Relaxed surfaces of Ta9S5 (Aem2)

Miller indices refer to the conventional cell with roughly a = 7.4 Å, b = 47.8 Å, c = 5.6 Å. A slab's termination, or an adsorbate's site, needn't be the most stable one. Unless it was free, the lattice is the bulk crystal's, which may come from another functional.

A (010) slab (20 S and 36 Ta atoms), relaxed in r2SCAN:
56
Lattice="5.6238 0 0 0 7.4252 0 0 0 37.393" pbc="T T F"
S 4.239 1.154 7.379
S 1.427 6.271 7.379
Ta 0.653 0.739 8.694
S 1.356 3.062 8.69
S 4.168 4.363 8.69
Ta 3.465 6.686 8.694
Ta 3.444 2.076 9.617
Ta 0.632 5.35 9.617
Ta 0.739 2.578 11.048
Ta 3.551 4.847 11.048
Ta 4.871 0.049 11.112
Ta 2.059 7.376 11.112
Ta 3.413 2.097 12.535
Ta 0.601 5.328 12.535
S 1.313 3.06 13.366
S 4.125 4.365 13.366
Ta 0.592 0.724 13.521
Ta 3.404 6.701 13.521
S 4.201 1.313 14.884
S 1.389 6.112 14.884
Ta 2.209 0.711 16.277
Ta 5.021 6.714 16.277
S 1.491 3.065 16.386
S 4.303 4.36 16.386
Ta 5.03 2.094 17.242
Ta 2.218 5.331 17.242
Ta 3.547 0.067 18.696
Ta 2.082 2.599 18.696
Ta 4.894 4.827 18.696
Ta 0.735 7.358 18.696
Ta 5.03 2.094 20.151
Ta 2.218 5.331 20.151
S 1.491 3.065 21.007
S 4.303 4.36 21.007
Ta 2.209 0.711 21.116
Ta 5.021 6.714 21.116
S 4.201 1.313 22.509
S 1.389 6.112 22.509
Ta 0.592 0.724 23.872
Ta 3.404 6.701 23.872
S 1.313 3.06 24.027
S 4.125 4.365 24.027
Ta 3.413 2.097 24.858
Ta 0.601 5.328 24.858
Ta 4.871 0.049 26.281
Ta 0.739 2.578 26.345
Ta 3.551 4.847 26.345
Ta 2.059 7.376 26.281
Ta 3.444 2.076 27.776
Ta 0.632 5.35 27.776
Ta 0.653 0.739 28.699
S 1.356 3.062 28.703
S 4.168 4.363 28.703
Ta 3.465 6.686 28.699
S 4.239 1.154 30.014
S 1.427 6.271 30.014

A (100) slab (40 S and 72 Ta atoms), relaxed in r2SCAN:
112
Lattice="5.6238 0 0 -2.8119 23.9242 0 0 0 28.5075" pbc="T T F"
S 1.378 2.197 7.289
S 1.378 21.728 7.289
S 1.325 6.563 7.417
S 1.511 9.783 7.403
S 1.511 14.141 7.403
S 1.325 17.361 7.417
Ta 0.714 4.363 8.086
Ta 2.139 11.962 8.123
Ta 0.714 19.561 8.086
Ta 3.393 2.972 8.509
Ta -2.23 20.952 8.509
Ta 3.368 5.795 8.592
Ta -0.513 10.543 8.608
Ta -0.514 13.381 8.608
Ta 3.368 18.129 8.592
S 4.174 0.743 9.088
S 4.237 8.166 9.124
S -1.387 15.758 9.125
S -1.45 23.181 9.088
Ta 0.658 1.897 9.687
Ta 0.658 22.027 9.687
Ta 0.601 6.799 9.846
Ta 0.601 17.125 9.846
Ta 2.244 9.514 9.851
Ta 2.244 14.41 9.851
Ta 4.844 4.339 10.52
Ta 3.612 11.962 10.535
Ta -0.78 19.585 10.52
Ta 2.021 4.339 10.63
Ta 2.021 19.585 10.63
Ta 0.815 11.962 10.677
Ta -0.551 9.515 11.25
Ta -0.552 14.409 11.25
Ta 3.443 1.863 11.263
Ta 3.399 6.787 11.253
Ta 3.399 17.137 11.253
Ta -2.181 22.061 11.263
S 1.321 0.696 11.726
S 1.321 23.228 11.726
S 1.412 8.131 11.878
S 1.412 15.793 11.878
Ta 0.578 2.857 12.619
Ta 0.577 5.795 12.633
Ta 2.285 10.476 12.635
Ta 2.285 13.448 12.635
Ta 0.577 18.129 12.633
Ta 0.578 21.067 12.619
Ta 3.524 4.303 13.12
Ta -2.099 19.621 13.12
Ta -0.672 11.962 13.159
S 4.121 1.984 13.613
S 4.103 6.618 13.6
S 4.37 9.646 13.61
S -1.254 14.278 13.61
S -1.52 17.306 13.6
S -1.503 21.94 13.613
S 1.309 1.984 14.895
S 1.291 6.618 14.908
S 1.558 9.646 14.897
S 1.558 14.278 14.897
S 1.291 17.306 14.908
S 1.309 21.94 14.895
Ta 2.14 11.962 15.349
Ta 0.712 4.303 15.388
Ta 0.712 19.621 15.388
Ta 3.39 2.857 15.888
Ta 3.389 5.795 15.875
Ta -0.527 10.476 15.872
Ta -0.527 13.448 15.872
Ta 3.389 18.129 15.875
Ta -2.234 21.067 15.888
S 4.224 8.131 16.629
S -1.4 15.793 16.629
S 4.133 0.696 16.782
S -1.491 23.228 16.782
Ta 0.631 1.863 17.245
Ta 0.631 22.061 17.245
Ta 0.587 6.787 17.255
Ta 2.26 9.515 17.258
Ta 2.26 14.409 17.258
Ta 0.587 17.137 17.255
Ta 3.627 11.962 17.83
Ta 4.833 4.339 17.878
Ta -0.791 19.585 17.878
Ta 2.032 4.339 17.988
Ta 0.8 11.962 17.972
Ta 2.032 19.585 17.988
Ta 3.413 6.799 18.661
Ta -0.568 9.514 18.657
Ta -0.568 14.41 18.657
Ta 3.413 17.125 18.661
Ta 3.47 1.897 18.82
Ta -2.153 22.027 18.82
S 1.362 0.743 19.42
S 1.425 8.166 19.383
S 1.425 15.758 19.383
S 1.362 23.181 19.42
Ta 0.556 5.795 19.915
Ta 2.298 10.543 19.9
Ta 2.298 13.381 19.9
Ta 0.556 18.129 19.915
Ta 0.581 2.972 19.998
Ta 0.581 20.952 19.998
Ta 3.526 4.363 20.422
Ta -0.673 11.962 20.384
Ta -2.098 19.561 20.422
S 4.136 6.563 21.09
S 4.323 9.783 21.104
S -1.301 14.141 21.104
S -1.487 17.361 21.09
S 4.189 2.197 21.219
S -1.434 21.728 21.219

A (120) slab (40 S and 72 Ta atoms), relaxed in r2SCAN:
112
Lattice="5.6238 0 0 -2.8119 25.05 0 0 0 33.7848" pbc="T T F"
S 4.195 1.308 7.357
Ta 0.609 0.871 8.729
S 1.426 3.23 8.711
S 1.314 22.152 8.724
Ta 0.714 24.457 8.718
Ta 3.477 2.164 9.582
Ta -2.266 23.226 9.617
S 1.501 19.083 9.698
S -1.401 21.138 10.844
S 4.216 4.032 10.943
Ta 2.026 0.111 11.044
Ta 0.634 2.651 10.981
S 1.509 14.945 11.036
Ta 4.825 0.147 11.145
Ta 2.139 17.236 11.053
Ta -0.522 18.73 11.08
Ta 0.593 22.634 11.119
Ta 2.234 20.088 11.948
S 1.321 11.903 12.031
Ta -0.516 16.036 11.951
Ta 3.409 2.209 12.544
Ta -2.233 23.082 12.481
S 1.32 3.38 13.192
S 1.368 7.721 13.247
S -1.39 13.943 13.166
Ta 0.704 10.021 13.344
Ta -0.563 20.517 13.287
Ta 3.363 11.535 13.387
Ta 2.24 15.441 13.449
Ta 3.605 17.975 13.353
Ta 0.715 0.99 13.483
Ta 0.808 18.018 13.487
S 1.393 22.02 13.469
Ta 0.572 24.463 13.491
Ta 3.381 8.835 14.171
Ta 0.596 12.871 14.274
S 4.13 3.759 14.431
S -1.53 23.985 14.654
Ta -0.558 15.873 14.784
Ta 2.276 20.035 14.899
S 4.163 6.912 15.418
Ta 3.523 1.705 15.618
Ta 0.584 3.226 15.648
Ta 0.659 8.174 15.636
Ta 3.394 13.294 15.615
S -1.261 21.121 15.573
Ta -0.783 10.744 15.675
S 1.333 5.558 15.831
Ta 2.018 10.779 15.779
S 1.41 14.762 15.802
Ta 2.28 17.214 15.809
Ta -0.678 18.783 15.851
S 1.285 24.405 15.891
Ta 0.572 0.429 16.555
Ta 3.448 4.584 16.636
S 1.552 21.534 16.791
S -1.26 16.722 16.994
Ta 3.448 8.622 17.149
Ta 0.572 12.776 17.23
S -1.527 13.851 17.894
Ta 2.134 19.473 17.934
Ta 2.018 2.427 18.006
S 1.333 7.648 17.954
Ta -0.532 21.041 17.976
S -1.402 23.493 17.983
Ta 4.841 2.462 18.109
Ta 0.659 5.032 18.149
Ta 0.584 9.979 18.137
Ta 3.523 11.501 18.167
S 1.551 17.134 18.212
Ta 0.582 24.961 18.17
S 4.163 6.294 18.367
Ta -0.536 18.221 18.886
Ta 2.254 22.382 19
S 1.282 14.271 19.13
S 4.13 9.446 19.354
Ta 0.596 0.335 19.511
Ta 3.381 4.37 19.613
Ta 0.715 12.215 20.302
Ta 3.384 13.792 20.294
S -1.419 16.236 20.315
Ta -2.003 20.237 20.298
Ta -0.572 22.815 20.335
Ta 3.363 1.671 20.398
Ta 0.704 3.184 20.44
Ta 0.793 20.28 20.432
S 1.368 5.485 20.538
Ta 2.249 17.738 20.498
S 1.32 9.825 20.593
S 1.422 24.312 20.619
Ta 3.409 10.997 21.241
Ta 0.579 15.174 21.304
S 1.321 1.302 21.754
Ta -0.578 18.168 21.837
Ta 2.296 22.22 21.834
Ta -0.798 13.058 22.639
Ta 2.026 13.094 22.741
Ta 3.404 15.622 22.666
Ta 2.29 19.525 22.705
Ta -0.673 21.019 22.732
S -1.303 23.311 22.749
S 4.216 9.174 22.842
Ta 0.634 10.555 22.803
S 1.41 17.117 22.941
S -1.311 19.173 24.087
Ta 3.477 11.041 24.203
Ta 0.546 15.03 24.167
S 1.426 9.976 25.074
Ta 0.609 12.335 25.056
Ta 3.526 13.798 25.067
S -1.497 16.103 25.061
S 4.195 11.897 26.428

A (011) slab (40 S and 72 Ta atoms), relaxed in r2SCAN with the first 46 atoms held:
112
Lattice="7.4252 0 0 0 24.0889 0 0 0 28.4433" pbc="T T F"
Ta 6.708 5.674 11.866
S 1.285 23.657 11.904
Ta 7.372 18.544 12.02
S 4.334 0.873 12.053
S 4.367 5.463 12.568
Ta 0.064 10.808 12.615
S 1.312 6.945 12.824
Ta 0.053 3.093 13.035
S 4.361 8.426 13.094
Ta 6.708 15.976 13.077
Ta 2.091 16.938 13.198
Ta 4.854 18.382 13.497
Ta 2.088 19.818 13.534
S 4.361 13.015 13.633
S 1.312 14.518 13.714
Ta 6.652 20.829 13.694
Ta 6.716 8.234 13.798
S 4.367 16.019 13.808
Ta 2.095 9.193 13.915
Ta 4.829 10.651 13.953
Ta 0.773 0.482 14.133
Ta 5.337 1.503 14.212
Ta 2.095 12.079 14.254
Ta 6.716 13.038 14.363
S 4.334 20.604 14.372
Ta 2.571 2.908 14.509
S 1.285 21.907 14.53
Ta 5.334 4.382 14.553
Ta 0.717 5.346 14.659
S 6.14 23.329 14.697
S 3.091 0.544 14.846
Ta 0.053 18.216 14.813
S 3.058 5.134 15.36
Ta 7.361 10.48 15.408
S 6.113 6.616 15.616
Ta 7.372 2.765 15.828
S 3.064 8.098 15.887
Ta 0.717 15.648 15.87
Ta 5.334 16.61 15.99
Ta 2.571 18.054 16.29
Ta 5.337 19.49 16.326
S 3.064 12.686 16.426
S 6.113 14.19 16.507
Ta 0.773 20.501 16.486
Ta 0.71 7.906 16.591
S 3.058 15.691 16.601
Ta 7.18 3.972 7.686
S 3.105 5.838 8.124
S 3.039 1.26 8.729
Ta 0.688 1.494 8.718
S 6.272 0.004 8.857
Ta 5.318 2.318 8.927
Ta 2.666 3.685 9.209
Ta 5.324 5.155 9.229
Ta 0.93 5.981 9.303
Ta 7.14 18.895 9.409
S 6.335 7.412 9.854
S 3.07 20.891 9.872
S 2.962 9.041 10.004
Ta 7.413 3.513 10.361
S 2.913 12.998 10.446
Ta 0.633 16.393 10.505
S 3.004 16.327 10.557
S 6.234 14.735 10.73
Ta 5.271 17.229 10.737
Ta 2.588 18.727 10.927
Ta 5.225 20.07 10.929
Ta 0.844 21.022 11.041
Ta 0.771 8.538 11.14
Ta 5.33 9.476 11.198
Ta 6.663 0.819 11.289
Ta 2.117 1.823 11.411
Ta 2.757 10.889 11.494
Ta 5.31 12.371 11.546
Ta 4.766 3.249 11.64
S 6.169 22.199 11.629
Ta 0.734 13.345 11.688
Ta 2.143 4.745 11.803
Ta 5.3 8.846 16.646
Ta 6.585 0.223 16.859
Ta 2.101 1.301 16.941
Ta 2.69 10.312 16.894
Ta 4.688 2.791 16.98
Ta 5.304 11.807 16.996
Ta 0.722 12.79 17.171
S 3.074 20.329 17.231
Ta 2.075 4.166 17.292
Ta 6.669 5.082 17.329
S 6.238 21.624 17.508
Ta 7.372 17.816 17.695
S 4.471 0.653 17.996
Ta 0.002 10.191 18.086
S 0.937 23.95 18.412
S 4.445 4.622 18.475
Ta 6.636 15.237 18.549
S 1.029 6.291 18.664
Ta 2.063 16.133 18.717
Ta 4.651 17.536 18.72
Ta 2.089 19.036 19.045
Ta 6.406 7.734 19.157
Ta 4.674 10.047 19.181
Ta 6.574 19.97 19.216
Ta 2.016 8.581 19.297
Ta 2.018 11.445 19.646
S 1.035 13.81 19.582
Ta 6.397 12.308 19.713
S 4.403 15.411 19.752
S 4.449 19.388 20.221
S 4.22 7.863 20.288
Ta 0.096 9.857 20.754
S 4.222 11.884 20.794
S 0.844 20.08 20.807

A (142) slab (100 S and 180 Ta atoms), relaxed in r2SCAN with the first 115 atoms held:
280
Lattice="15.8795 0 0 -5.9481 24.4955 0 0 0 29.0351" pbc="T T F"
Ta -0.429 21.441 12.038
S 2.4 5.97 12.08
Ta 0.482 13.666 12.089
Ta -2.14 17.661 12.231
S 11.364 18.525 12.168
Ta -0.016 5.864 12.274
S -1.698 12.294 12.341
Ta 6.227 22.494 12.312
Ta -2.115 23.991 12.28
Ta 13.171 9.904 12.387
S 1.752 20.107 12.364
S 3.562 1.912 12.522
Ta 7.095 13.774 12.58
Ta 5.285 16.254 12.596
Ta 0.808 24.047 12.587
Ta 8.649 24.055 12.623
S 4.638 13.914 12.711
Ta 1.2 1.076 12.81
Ta 6.478 5.981 12.809
Ta -2.14 14.823 12.855
S 10.34 2.007 12.951
S 8.652 4.825 12.991
Ta 13.173 7.072 13.007
Ta 4.829 8.532 12.986
Ta 0.352 16.345 13.014
Ta 7.924 2.184 13.083
Ta 8.172 16.355 13.058
Ta 3.689 24.165 13.07
S 4.58 10.943 13.193
S 11.364 14.012 13.16
S 0.713 3.427 13.298
Ta -0.286 8.618 13.324
Ta 7.752 8.61 13.288
S 7.238 20.306 13.272
Ta 11.137 16.423 13.368
Ta 2.776 17.907 13.35
Ta -4.745 22.741 13.434
Ta 2.199 10.151 13.509
S -2.364 21.889 13.479
Ta 14.418 2.302 13.617
S 11.296 11.043 13.646
Ta 9.418 18.954 13.619
Ta 10.633 8.706 13.776
Ta 8.851 11.201 13.769
S 14.189 5.021 13.88
S 4.352 21.989 13.932
S 1.752 12.659 14.002
Ta 2.776 15.069 13.974
Ta 2.196 7.319 14.13
Ta 0.151 19.062 14.11
Ta 1.907 21.897 14.11
S 6.249 3.623 14.187
S 4.558 6.44 14.219
Ta 5.234 1.394 14.255
Ta -0.429 11.31 14.265
S -2.306 18.991 14.288
S 11.336 6.534 14.649
Ta 8.506 22.006 14.606
Ta 9.418 14.231 14.657
S 4.42 19.089 14.737
Ta 12.769 0.061 14.849
Ta 8.92 6.428 14.842
Ta 6.796 18.226 14.8
S 7.238 12.858 14.909
S 10.688 20.671 14.933
Ta -0.716 23.059 14.88
Ta 6.227 10.469 14.956
S 12.498 2.477 15.09
Ta 0.151 14.338 15.148
Ta 7.653 0.124 15.191
Ta 15.692 0.116 15.155
Ta -1.659 16.818 15.164
S -2.306 14.478 15.28
Ta 10.135 1.641 15.378
Ta -0.466 6.546 15.377
Ta 6.796 15.387 15.424
S 3.396 2.571 15.52
Ta 2.693 0.234 15.638
S 1.709 5.39 15.559
Ta 6.229 7.637 15.575
Ta -2.115 9.097 15.555
Ta 1.228 16.92 15.626
Ta 9.287 16.91 15.582
Ta 0.98 2.749 15.651
S 4.42 14.577 15.729
S -2.364 11.508 15.762
S 0.294 20.871 15.84
S 9.648 3.992 15.867
Ta 0.808 9.175 15.856
Ta 8.649 9.183 15.892
Ta 4.193 16.988 15.937
Ta -4.168 18.472 15.918
S 6.572 22.454 16.048
Ta 4.191 23.306 16.002
Ta 11.135 10.716 16.077
Ta 7.474 2.866 16.186
S 4.352 11.607 16.214
Ta 2.474 19.519 16.187
Ta 3.689 9.27 16.344
Ta 1.907 11.766 16.338
S 7.245 5.585 16.448
Ta 11.711 15.633 16.542
S -2.591 22.553 16.5
S 10.688 13.223 16.57
Ta 11.131 7.884 16.698
Ta 9.087 19.627 16.678
Ta -5.037 22.461 16.679
Ta 14.169 1.959 16.823
S -0.695 4.188 16.756
S 13.494 7.004 16.787
Ta 8.506 11.875 16.833
S 6.629 19.555 16.856
S 4.392 7.099 17.217
Ta 2.474 14.795 17.226
Ta 1.562 22.57 17.175
S 8.141 0.706 7.455
S 6.372 5.294 7.602
S 2.137 5.295 7.679
S 2.523 9.846 7.732
Ta -1.375 22.789 7.677
Ta 5.858 0.797 8.144
Ta 1.443 22.981 8.054
Ta 2.875 7.532 8.328
Ta 5.655 7.6 8.32
Ta 13.806 7.575 8.331
S 9.234 10.031 8.26
Ta 0.518 16.771 8.468
S 2.165 20.791 8.469
Ta 0.336 9.176 8.641
Ta 4.306 4.978 8.732
S -0.503 11.689 8.656
S 4.2 2.4 8.753
Ta 8.599 7.792 8.805
S 11.556 17.643 8.816
Ta 6.897 10.148 8.854
Ta 0.357 6.408 9.133
Ta 0.506 13.98 9.059
Ta -0.188 20.691 9.089
S 9.434 5.605 9.223
Ta -1.894 18.024 9.152
Ta -2.295 10.165 9.308
Ta 3.321 0.16 9.368
S 5.218 11.866 9.403
S 2.411 17.888 9.42
S 11.522 13.717 9.648
S 8.608 19.48 9.649
S 10.53 1.427 9.73
Ta 4.228 9.497 9.827
Ta 7.352 13.042 9.83
Ta 6.783 21.025 9.795
Ta 7.112 5.395 9.949
Ta 4.692 16.938 9.967
Ta -2.619 21.955 10.001
Ta 7.721 23.571 10.025
S 1.341 1.427 10.125
Ta -1.962 13.234 10.136
Ta 4.873 23.631 10.065
Ta 8.178 0.508 10.176
S -0.189 4.267 10.175
Ta -0.233 23.418 10.154
Ta -3.724 15.896 10.338
Ta 13.646 5.569 10.364
S 2.385 13.48 10.436
Ta 4.81 14.211 10.387
Ta 7.263 15.736 10.409
Ta 11.903 8.016 10.534
S 11.532 10.435 10.494
Ta -0.88 15.767 10.482
S 4.567 21.304 10.606
Ta -5.261 23.647 10.645
Ta 14.925 1.597 10.695
S 7.664 2.862 10.669
Ta 4.285 6.705 10.753
Ta -1.127 8.114 10.817
Ta 6.716 8.149 10.798
Ta 2.228 15.873 10.843
Ta 9.705 17.477 10.762
S -1.75 19.723 10.824
Ta 2.235 22.13 10.801
Ta 9.2 9.651 10.928
Ta 5.482 1.718 11.003
Ta 0.473 18.397 11.024
S 5.178 4.449 11.107
Ta 1.757 8.143 11.141
S 2.334 10.538 11.084
S -4.699 21.357 11.112
Ta -0.086 10.723 11.174
Ta 9.724 14.571 11.351
S 13.2 3.094 11.481
S 11.55 5.831 11.523
S 8.829 12.114 11.492
Ta 7.121 18.513 11.482
Ta 8.82 21.275 11.536
Ta 9.211 6.764 11.561
Ta 12.179 0.878 11.71
Ta 6.511 10.856 11.661
S 4.656 18.474 11.773
S 3.722 21.255 17.337
S 0.159 13.455 17.422
Ta -0.132 18.823 17.436
S -2.521 19.708 17.436
Ta 8.254 23.574 17.421
Ta 5.876 0.587 17.481
Ta 1.9 7.061 17.464
Ta -0.708 11.01 17.563
Ta 8.828 0.65 17.7
Ta 9.093 14.851 17.735
Ta 0.743 0.711 17.829
Ta 7.214 17.401 17.804
Ta 3.174 2.143 17.903
S 5.608 2.973 17.9
S 6.668 14.996 17.854
Ta 8.467 7.143 18.004
Ta -0.138 15.959 18.045
Ta 11.698 0.751 18.116
S 12.368 3.158 18.077
Ta 6.77 9.653 18.083
Ta 2.4 17.513 18.113
Ta 10.148 17.521 18.101
Ta -0.722 8.132 18.161
Ta 9.962 3.313 18.257
S 10.662 5.965 18.255
S 6.606 12.062 18.433
S -2.493 15.152 18.443
Ta -2.883 17.551 18.407
Ta 4.777 19.157 18.42
Ta 1.734 9.824 18.504
Ta 9.835 9.765 18.456
Ta 12.707 9.753 18.548
Ta 4.187 11.346 18.537
S 9.174 21.34 18.532
Ta -2.816 23.812 18.482
Ta 0.44 3.479 18.745
S -0.41 23.028 18.721
Ta 10.926 12.322 18.771
Ta -4.517 20.183 18.801
Ta 4.293 8.652 19.019
Ta 1.682 12.576 19.044
S 6.416 22.949 18.966
S 0.463 6.118 19.147
Ta 4.818 16.136 19.094
Ta 4.01 22.887 19.11
S -2.542 11.906 19.274
Ta 2.158 20.249 19.257
Ta 7.466 2.278 19.424
S 8.159 4.715 19.529
S 3.816 13.714 19.519
S 2.666 3.713 19.577
S 6.548 7.66 19.608
Ta 11.282 15.44 19.576
Ta 14.633 1.078 19.744
Ta -5.521 23.045 19.666
Ta 8.597 19.209 19.79
S -0.21 20.029 19.793
Ta 11.031 7.671 19.872
Ta 8.451 11.625 19.854
Ta 1.537 23.906 19.874
Ta 2.166 15.488 20.04
S 13.416 7.992 20.052
Ta 8.634 16.426 20.225
Ta 0.562 17.829 20.17
S -3.422 22.015 20.202
S 9.519 13.891 20.267
Ta 9.803 1.132 20.355
Ta 12.202 2.713 20.425
S 14.741 3.322 20.6
Ta 8.392 8.859 20.55
Ta 11.087 18.048 20.573
S -0.164 15.571 20.671
Ta 3.376 18.022 20.652
Ta 6.185 18.027 20.696
Ta 6.545 24.454 20.75
Ta 4.716 20.576 20.832
Ta 9.639 3.734 21.101
S 2.676 21.96 21.083
S 6.489 15.717 21.258
S 7.006 20.202 21.536
S 8.916 23.858 21.49
S 10.002 7.949 21.994
S 11.611 4.152 22.257

A (001) slab (80 S and 144 Ta atoms), relaxed in r2SCAN with the first 112 atoms held:
224
Lattice="7.4252 0 0 0 47.8484 0 0 0 27.6417" pbc="T T F"
Ta 2.088 2.907 11.616
Ta 2.091 5.806 11.619
Ta 6.708 6.776 11.611
Ta 6.708 17.149 11.611
Ta 2.091 18.118 11.619
Ta 2.088 21.017 11.616
Ta 5.337 26.831 11.616
Ta 5.334 29.73 11.619
Ta 0.717 30.7 11.611
Ta 0.717 41.073 11.611
Ta 5.334 42.043 11.619
Ta 5.337 44.941 11.616
Ta 6.652 1.884 11.657
Ta 4.854 4.337 11.748
Ta 4.854 19.587 11.748
Ta 6.652 22.041 11.657
Ta 0.773 25.808 11.657
Ta 2.571 28.261 11.748
Ta 2.571 43.512 11.748
Ta 0.773 45.965 11.657
Ta 0.064 11.962 11.756
Ta 7.361 35.886 11.756
S 4.367 6.647 12.333
S 4.367 17.277 12.333
S 3.058 30.572 12.333
S 3.058 41.201 12.333
S 1.285 0.716 12.362
S 4.334 2.029 12.357
S 1.312 8.149 12.414
S 1.312 15.775 12.414
S 4.334 21.896 12.357
S 1.285 23.209 12.362
S 6.14 24.64 12.362
S 3.091 25.953 12.357
S 6.113 32.073 12.414
S 6.113 39.699 12.414
S 3.091 45.82 12.357
S 6.14 47.133 12.362
S 4.361 9.652 12.509
S 4.361 14.272 12.509
S 3.064 33.576 12.509
S 3.064 38.196 12.509
Ta 0.053 4.348 13.074
Ta 4.829 11.962 13.103
Ta 0.053 19.576 13.074
Ta 7.372 28.273 13.074
Ta 2.596 35.886 13.103
Ta 7.372 43.5 13.074
Ta 6.716 9.544 13.231
Ta 2.095 10.509 13.235
Ta 2.095 13.415 13.235
Ta 6.716 14.38 13.231
Ta 0.71 33.468 13.231
Ta 5.33 34.433 13.235
Ta 5.33 37.339 13.235
Ta 0.71 38.305 13.231
Ta 5.337 2.907 14.428
Ta 5.334 5.806 14.431
Ta 0.717 6.776 14.423
Ta 0.717 17.149 14.423
Ta 5.334 18.118 14.431
Ta 5.337 21.017 14.428
Ta 2.088 26.831 14.428
Ta 2.091 29.73 14.431
Ta 6.708 30.7 14.423
Ta 6.708 41.073 14.423
Ta 2.091 42.043 14.431
Ta 2.088 44.941 14.428
Ta 0.773 1.884 14.469
Ta 0.773 22.041 14.469
Ta 6.652 25.808 14.469
Ta 6.652 45.965 14.469
Ta 2.571 4.337 14.559
Ta 7.361 11.962 14.568
Ta 2.571 19.587 14.559
Ta 4.854 28.261 14.559
Ta 0.064 35.886 14.568
Ta 4.854 43.512 14.559
S 3.058 6.647 15.145
S 3.058 17.277 15.145
S 4.367 30.572 15.145
S 4.367 41.201 15.145
S 6.14 0.716 15.174
S 3.091 2.029 15.169
S 6.113 8.149 15.226
S 6.113 15.775 15.226
S 3.091 21.896 15.169
S 6.14 23.209 15.174
S 1.285 24.64 15.174
S 4.334 25.953 15.169
S 1.312 32.073 15.226
S 1.312 39.699 15.226
S 4.334 45.82 15.169
S 1.285 47.133 15.174
S 3.064 9.652 15.321
S 3.064 14.272 15.321
S 4.361 33.576 15.321
S 4.361 38.196 15.321
Ta 7.372 4.348 15.886
Ta 2.596 11.962 15.915
Ta 7.372 19.576 15.886
Ta 0.053 28.273 15.886
Ta 4.829 35.886 15.915
Ta 0.053 43.5 15.886
Ta 0.71 9.544 16.043
Ta 5.33 10.509 16.047
Ta 5.33 13.415 16.047
Ta 0.71 14.38 16.043
Ta 6.716 33.468 16.043
Ta 2.095 34.433 16.047
Ta 2.095 37.339 16.047
Ta 6.716 38.305 16.043
Ta 7.178 4.3 7.682
Ta 7.178 19.624 7.682
Ta 0.247 28.225 7.682
Ta 0.247 43.548 7.682
S 3.063 2.273 7.876
S 3.063 21.652 7.876
S 4.362 26.197 7.876
S 4.362 45.576 7.876
Ta 0.83 2.005 9.017
Ta 5.239 2.967 9.025
Ta 0.639 6.647 9.026
Ta 0.639 17.277 9.026
Ta 5.239 20.958 9.025
Ta 0.83 21.919 9.017
Ta 6.595 25.93 9.017
Ta 2.186 26.891 9.025
Ta 6.786 30.571 9.026
Ta 6.786 41.201 9.026
Ta 2.186 44.882 9.025
Ta 6.595 45.843 9.017
S 3.016 6.711 9.073
S 3.016 17.213 9.073
S 4.409 30.635 9.073
S 4.409 41.137 9.073
Ta 2.584 4.292 9.172
Ta 5.289 5.79 9.163
Ta 5.289 18.135 9.163
Ta 2.584 19.632 9.172
Ta 4.841 28.217 9.172
Ta 2.136 29.714 9.163
Ta 2.136 42.059 9.163
Ta 4.841 43.556 9.172
S 2.904 10.003 9.339
S 2.904 13.922 9.339
S 4.521 33.927 9.339
S 4.521 37.846 9.339
S 6.135 0.74 9.403
S 6.239 8.275 9.414
S 6.239 15.649 9.414
S 6.135 23.185 9.403
S 1.291 24.664 9.403
S 1.186 32.199 9.414
S 1.186 39.573 9.414
S 1.291 47.109 9.403
Ta 7.381 4.331 10.365
Ta 7.381 19.593 10.365
Ta 0.044 28.255 10.365
Ta 0.044 43.517 10.365
Ta 0.721 9.538 10.543
Ta 5.311 10.511 10.507
Ta 5.311 13.413 10.507
Ta 0.721 14.387 10.543
Ta 6.704 33.462 10.543
Ta 2.114 34.435 10.507
Ta 2.114 37.337 10.507
Ta 6.704 38.311 10.543
Ta 2.743 11.962 10.637
Ta 4.682 35.886 10.637
Ta 4.673 4.521 17.022
Ta 4.673 19.403 17.022
Ta 2.752 28.445 17.022
Ta 2.752 43.328 17.022
Ta 6.658 6.825 17.102
Ta 6.658 17.099 17.102
Ta 0.768 30.749 17.102
Ta 0.768 41.023 17.102
Ta 6.571 2.009 17.168
Ta 2.098 3.01 17.151
Ta 2.062 5.913 17.176
Ta 2.062 18.012 17.176
Ta 2.098 20.914 17.151
Ta 6.571 21.915 17.168
Ta 0.854 25.933 17.168
Ta 5.328 26.934 17.151
Ta 5.364 29.837 17.176
Ta 5.364 41.936 17.176
Ta 5.328 44.839 17.151
Ta 0.854 45.839 17.168
Ta 0.021 11.962 17.285
Ta 7.404 35.886 17.285
S 4.469 2.485 18.264
S 4.436 6.507 18.298
S 1.035 8.175 18.286
S 1.035 15.749 18.286
S 4.436 17.418 18.298
S 4.469 21.44 18.264
S 2.956 26.409 18.264
S 2.989 30.431 18.298
S 6.39 32.1 18.286
S 6.39 39.673 18.286
S 2.989 41.342 18.298
S 2.956 45.364 18.264
Ta 4.691 11.962 18.403
Ta 2.734 35.886 18.403
Ta 2.053 10.525 18.632
Ta 2.053 13.4 18.632
Ta 5.373 34.449 18.632
Ta 5.373 37.324 18.632
S 0.888 1.646 18.697
Ta 6.428 9.671 18.651
Ta 6.428 14.254 18.651
S 0.888 22.278 18.697
S 6.538 25.571 18.697
Ta 0.997 33.595 18.651
Ta 0.997 38.178 18.651
S 6.538 46.202 18.697
S 4.234 9.927 19.754
S 4.234 13.998 19.754
S 3.191 33.851 19.754
S 3.191 37.922 19.754
Ta 0.148 11.962 19.968
Ta 7.277 35.886 19.968
